Relaxed structures: P-3m1 Sm2O2S(01-11) on R-3m RbLaO2(10-14)

4 cells of Sm2O2S(01-11) on 4 of RbLaO2(10-14), with [2-1-10] along [20-2-1]; the film is strained by +0.0% and −1.0% in the plane and +0.6% along its normal. The learned potential PET-MAD placed the film on the substrate, for up to three pairs of terminations. DFT then relaxed up to 6 Å on each side of the interface, with the rest of the substrate held and the rest of the film rigid, and the same atoms of each slab alone.

The interface (28 La, 104 O, 28 Rb, 24 S and 48 Sm atoms), relaxed in r2SCAN+rVV10:
232
Lattice="0 7.7844 0 -14.8894 0 0 0 0 48" pbc="T T F"
Rb -14.886 4.903 6.562
Rb -11.164 4.903 6.562
Rb -7.441 4.903 6.562
Rb -3.719 4.903 6.562
O -13.03 7.276 6.764
O -9.307 7.276 6.764
O -5.585 7.276 6.764
O -1.862 7.276 6.764
La -11.169 0.943 6.88
La -7.446 0.943 6.88
La -3.724 0.943 6.88
La -0.002 0.943 6.88
O -13.028 2.611 7.062
O -9.306 2.611 7.062
O -5.584 2.611 7.062
O -1.861 2.611 7.062
O -14.887 1.218 9.204
O -11.164 1.218 9.204
O -7.442 1.218 9.204
O -3.72 1.218 9.204
La -13.031 2.841 9.43
La -9.309 2.841 9.43
La -5.586 2.841 9.43
La -1.864 2.841 9.43
Rb -13.025 6.656 9.498
Rb -9.303 6.656 9.498
Rb -5.58 6.656 9.498
Rb -1.858 6.656 9.498
O -11.167 4.396 9.709
O -7.444 4.396 9.709
O -3.722 4.396 9.709
O 0 4.396 9.709
O -13.028 2.97 11.921
O -9.306 2.97 11.921
O -5.583 2.97 11.921
O -1.861 2.97 11.921
Rb -11.167 0.664 12.159
Rb -7.445 0.664 12.159
Rb -3.722 0.664 12.159
Rb 0 0.664 12.159
La -11.167 4.557 12.159
La -7.445 4.557 12.159
La -3.722 4.557 12.159
La 0 4.557 12.159
O -13.028 6.144 12.397
O -9.306 6.144 12.397
O -5.583 6.144 12.397
O -1.861 6.144 12.397
O -11.167 4.75 14.609
O -7.445 4.75 14.609
O -3.722 4.75 14.609
O 0 4.75 14.609
Rb -13.028 2.445 14.847
Rb -9.306 2.445 14.847
Rb -5.583 2.445 14.847
Rb -1.861 2.445 14.847
La -13.028 6.337 14.847
La -9.306 6.337 14.847
La -5.583 6.337 14.847
La -1.861 6.337 14.847
O -11.167 0.139 15.085
O -7.445 0.139 15.085
O -3.722 0.139 15.085
O 0 0.139 15.085
O -13.028 6.53 17.297
O -9.306 6.53 17.297
O -5.583 6.53 17.297
O -1.861 6.53 17.297
La -11.167 0.332 17.535
La -7.445 0.332 17.535
La -3.722 0.332 17.535
La 0 0.332 17.535
Rb -11.167 4.224 17.535
Rb -7.445 4.224 17.535
Rb -3.722 4.224 17.535
Rb 0 4.224 17.535
O -13.028 1.919 17.773
O -9.306 1.919 17.773
O -5.583 1.919 17.773
O -1.861 1.919 17.773
O -11.206 0.441 19.973
O -7.412 0.477 19.969
O -3.686 0.575 19.982
O -0.024 0.559 19.966
La -13.033 2.112 20.238
La -5.558 2.109 20.227
La -1.857 2.168 20.235
Rb -13.009 6 20.169
Rb -5.58 5.985 20.211
Rb -1.886 6.053 20.171
La -9.314 2.005 20.252
Rb -9.292 5.908 20.273
O -14.886 3.765 20.45
O -7.481 3.628 20.491
O -3.697 3.734 20.481
O -11.158 3.675 20.614
O -9.335 1.946 22.608
O -13.124 2.213 22.591
O -5.476 2.312 22.636
Rb -0.013 0.121 22.798
O -1.821 2.515 22.829
Rb -3.666 0.144 22.929
La -7.407 3.672 22.912
La -3.726 4.098 22.908
La -0.045 4.067 22.888
Rb -7.312 7.627 22.858
O -5.691 5.345 23.025
O -1.86 5.657 22.974
Rb -11.118 7.377 23.016
La -11.168 3.495 23.056
O -9.333 4.956 23.547
O -12.915 5.027 23.827
O -7.741 2.85 25.278
O -0.457 4.525 25.32
O -0.404 0.695 25.36
O -7.817 6.839 25.411
Sm -8.897 4.883 25.847
Sm -1.433 6.505 25.89
S -3.701 0.766 26.022
Sm -8.835 0.951 26.044
Sm -1.441 2.61 25.969
S -11.102 2.76 26.001
S -3.681 4.638 25.998
Sm -13.223 4.732 26.116
S -11.076 6.795 26.118
Sm -13.292 0.791 26.413
Sm -5.799 2.792 26.411
Sm -5.824 6.659 26.379
O -14.279 6.572 27.023
O -6.8 0.887 27.137
O -14.264 2.716 27.058
O -6.821 4.751 27.072
O -1.961 2.729 28.21
O -9.411 4.739 28.214
O -1.956 6.612 28.16
O -9.382 0.875 28.255
Sm -2.969 0.775 28.932
Sm -10.432 2.81 28.942
Sm -2.975 4.679 28.931
Sm -10.428 6.666 28.935
S -12.613 0.809 29.141
S -12.59 4.707 29.116
S -5.148 6.649 29.137
S -5.145 2.771 29.155
Sm -14.769 2.767 29.294
Sm -7.36 4.743 29.31
Sm -14.778 6.622 29.281
Sm -7.338 0.854 29.36
O -0.93 0.8 30.008
O -8.38 2.813 30.041
O -0.941 4.707 30.019
O -8.375 6.691 30.034
O -3.454 0.789 31.241
O -10.898 2.735 31.241
O -3.454 4.681 31.241
O -10.898 6.628 31.241
Sm -11.906 0.719 31.964
Sm -4.461 2.665 31.964
Sm -11.906 4.611 31.964
Sm -4.461 6.557 31.964
S -6.67 0.815 32.143
S -14.114 2.761 32.143
S -6.67 4.707 32.143
S -14.114 6.653 32.143
Sm -1.432 0.91 32.323
Sm -8.877 2.857 32.323
Sm -1.432 4.803 32.323
Sm -8.877 6.749 32.323
O -9.887 0.839 33.045
O -2.442 2.785 33.045
O -9.887 4.731 33.045
O -2.442 6.677 33.045
O -12.395 0.789 34.273
O -4.95 2.735 34.273
O -12.395 4.681 34.273
O -4.95 6.628 34.273
Sm -5.958 0.719 34.995
Sm -13.402 2.665 34.995
Sm -5.958 4.611 34.995
Sm -13.402 6.557 34.995
S -0.721 0.815 35.175
S -8.166 2.761 35.175
S -0.721 4.707 35.175
S -8.166 6.653 35.175
Sm -10.373 0.91 35.355
Sm -2.929 2.857 35.355
Sm -10.373 4.803 35.355
Sm -2.929 6.749 35.355
O -3.938 0.839 36.077
O -11.383 2.785 36.077
O -3.938 4.731 36.077
O -11.383 6.677 36.077
O -6.447 0.79 37.215
O -13.892 2.737 37.215
O -6.447 4.683 37.215
O -13.892 6.629 37.215
Sm -14.884 0.794 37.868
Sm -7.439 2.74 37.868
Sm -14.884 4.686 37.868
Sm -7.439 6.633 37.868
S -9.656 0.814 38.047
S -2.212 2.76 38.047
S -9.656 4.706 38.047
S -2.212 6.652 38.047
Sm -4.401 0.811 38.291
Sm -11.845 2.757 38.291
Sm -4.401 4.703 38.291
Sm -11.845 6.649 38.291
O -12.85 0.804 38.94
O -5.406 2.75 38.94
O -12.85 4.696 38.94
O -5.406 6.642 38.94
O -0.538 0.81 40.017
O -7.982 2.756 40.017
O -0.538 4.702 40.017
O -7.982 6.648 40.017
Sm -8.941 0.808 40.699
Sm -1.496 2.755 40.699
Sm -8.941 4.701 40.699
Sm -1.496 6.647 40.699
Sm -13.423 0.808 41.098
S -3.632 0.81 41.103
S -11.077 2.756 41.103
Sm -5.978 2.754 41.098
Sm -13.423 4.7 41.098
S -3.632 4.702 41.103
S -11.077 6.648 41.103
Sm -5.978 6.646 41.098
O -6.947 0.809 41.644
O -14.392 2.756 41.644
O -6.947 4.702 41.644
O -14.392 6.648 41.644

The strained slab of P-3m1 Sm2O2S(01-11) alone (48 O, 24 S and 48 Sm atoms), relaxed in r2SCAN+rVV10:
120
Lattice="0 7.7844 0 -14.8894 0 0 0 0 30.24" pbc="T T F"
O -0.305 0.834 6.826
O -7.75 2.78 6.826
O -0.305 4.726 6.826
O -7.75 6.673 6.826
Sm -8.775 0.834 7.423
S -3.616 0.834 7.438
S -11.06 2.78 7.438
Sm -1.33 2.78 7.423
Sm -8.775 4.726 7.423
S -3.616 4.726 7.438
S -11.06 6.673 7.438
Sm -1.33 6.673 7.423
Sm -13.191 0.834 7.837
Sm -5.746 2.78 7.837
Sm -13.191 4.726 7.837
Sm -5.746 6.672 7.837
O -6.746 0.834 8.571
O -14.191 2.78 8.571
O -6.746 4.726 8.571
O -14.191 6.673 8.571
O -9.333 0.837 9.668
O -1.889 2.783 9.668
O -9.333 4.729 9.668
O -1.888 6.676 9.668
Sm -2.922 0.831 10.379
Sm -10.367 2.777 10.379
Sm -2.923 4.723 10.379
Sm -10.367 6.669 10.379
S -12.535 0.832 10.608
S -5.09 2.778 10.608
S -12.535 4.724 10.608
S -5.09 6.67 10.608
Sm -7.28 0.845 10.796
Sm -14.725 2.791 10.796
Sm -7.28 4.737 10.796
Sm -14.725 6.683 10.796
O -0.88 0.851 11.492
O -8.325 2.797 11.492
O -0.88 4.743 11.492
O -8.325 6.689 11.492
O -3.393 0.804 12.704
O -10.838 2.75 12.704
O -3.393 4.697 12.704
O -10.838 6.643 12.704
Sm -11.845 0.734 13.426
Sm -4.401 2.68 13.426
Sm -11.845 4.626 13.426
Sm -4.401 6.572 13.426
S -6.609 0.83 13.606
S -14.054 2.776 13.606
S -6.609 4.722 13.606
S -14.054 6.668 13.606
Sm -1.372 0.925 13.786
Sm -8.816 2.872 13.786
Sm -1.372 4.818 13.786
Sm -8.816 6.764 13.786
O -9.826 0.854 14.508
O -2.381 2.8 14.508
O -9.826 4.746 14.508
O -2.381 6.692 14.508
O -12.334 0.804 15.736
O -4.889 2.75 15.736
O -12.334 4.697 15.736
O -4.889 6.643 15.736
Sm -5.897 0.734 16.458
Sm -13.342 2.68 16.458
Sm -5.897 4.626 16.458
Sm -13.342 6.572 16.458
S -0.661 0.83 16.638
S -8.105 2.776 16.638
S -0.661 4.722 16.638
S -8.105 6.668 16.638
Sm -10.313 0.925 16.817
Sm -2.868 2.872 16.817
Sm -10.313 4.818 16.817
Sm -2.868 6.764 16.817
O -3.878 0.854 17.539
O -11.322 2.8 17.539
O -3.878 4.746 17.539
O -11.322 6.692 17.539
O -6.387 0.805 18.678
O -13.832 2.752 18.678
O -6.387 4.698 18.678
O -13.832 6.644 18.678
Sm -14.823 0.809 19.331
Sm -7.378 2.755 19.331
Sm -14.823 4.702 19.331
Sm -7.378 6.648 19.331
S -9.596 0.829 19.51
S -2.151 2.775 19.51
S -9.596 4.721 19.51
S -2.151 6.667 19.51
Sm -4.34 0.826 19.754
Sm -11.785 2.772 19.754
Sm -4.34 4.718 19.754
Sm -11.785 6.665 19.754
O -12.79 0.819 20.402
O -5.345 2.765 20.402
O -12.79 4.711 20.402
O -5.345 6.657 20.402
O -0.477 0.825 21.48
O -7.922 2.771 21.48
O -0.477 4.717 21.48
O -7.922 6.663 21.48
Sm -8.88 0.824 22.162
Sm -1.435 2.77 22.162
Sm -8.88 4.716 22.162
Sm -1.435 6.662 22.162
Sm -13.362 0.823 22.56
S -3.572 0.825 22.566
S -11.016 2.771 22.566
Sm -5.918 2.769 22.56
Sm -13.362 4.715 22.56
S -3.572 4.717 22.566
S -11.016 6.663 22.566
Sm -5.918 6.661 22.56
O -6.886 0.825 23.107
O -14.331 2.771 23.107
O -6.886 4.717 23.107
O -14.331 6.663 23.107
